Relaxed crystal structures

InN (F-43m), relaxed in r2SCAN+rVV10:
{"group": "F-43m", "cell": {"a": 4.985}, "sites": [["In", "4a", 0, 0, 0], ["N", "4c", 0.25, 0.25, 0.25]]}

CsN2 (Immm), relaxed in r2SCAN+rVV10:
{"group": "Immm", "cell": {"a": 4.021, "b": 5.042, "c": 7.252}, "sites": [["Cs", "2a", 0, 0, 0], ["N", "4i", 0, 0, 0.4203]]}

KN3 (Pa-3), relaxed in r2SCAN+rVV10:
{"group": "Pa-3", "cell": {"a": 6.683}, "sites": [["K", "4a", 0, 0, 0], ["N", "4b", 0.5, 0.5, 0.5], ["N", "8c", 0.3982, 0.3982, 0.3982]]}

CsN3 (Pnma), relaxed in r2SCAN+rVV10:
{"group": "Pnma", "cell": {"a": 6.322, "b": 4.19, "c": 13.929}, "sites": [["Cs", "4c", 0.1296, 0.25, 0.1412], ["N", "4c", 0.6354, 0.75, 0.1333], ["N", "4c", 0.7728, 0.75, 0.0766], ["N", "4c", 0.4979, 0.75, 0.1906]]}

KNa(N3)2 (C2/m), relaxed in r2SCAN+rVV10:
{"group": "C2/m", "cell": {"a": 6.294, "b": 3.886, "c": 10.705, "beta": 103.58}, "sites": [["Na", "2a", 0, 0, 0], ["K", "2c", 0, 0, 0.5], ["N", "4i", 0.3815, 0, 0.1257], ["N", "4i", 0.4875, 0, 0.2317], ["N", "4i", 0.5949, 0, 0.3374]]}

K2Na3(N3)5 (C2/m), relaxed in r2SCAN+rVV10:
{"group": "C2/m", "cell": {"a": 6.23, "b": 3.82, "c": 25.829, "beta": 90.12}, "sites": [["Na", "2a", 0, 0, 0], ["Na", "4i", 0.6053, 0, 0.4058], ["K", "4i", 0.8027, 0, 0.2029], ["N", "4i", 0.3319, 0, 0.0513], ["N", "4i", 0.3969, 0, 0.094], ["N", "4i", 0.4634, 0, 0.1365], ["N", "4i", 0.142, 0, 0.2693], ["N", "4i", 0.2085, 0, 0.3119], ["N", "4i", 0.2734, 0, 0.3545], ["N", "4i", 0.9372, 0, 0.4571], ["N", "2c", 0, 0, 0.5]]}

CsN3 (P4/mmm), relaxed in r2SCAN+rVV10:
{"group": "P4/mmm", "cell": {"a": 3.943, "c": 5.666}, "sites": [["Cs", "1a", 0, 0, 0], ["N", "1d", 0.5, 0.5, 0.5], ["N", "2h", 0.5, 0.5, 0.2922]]}
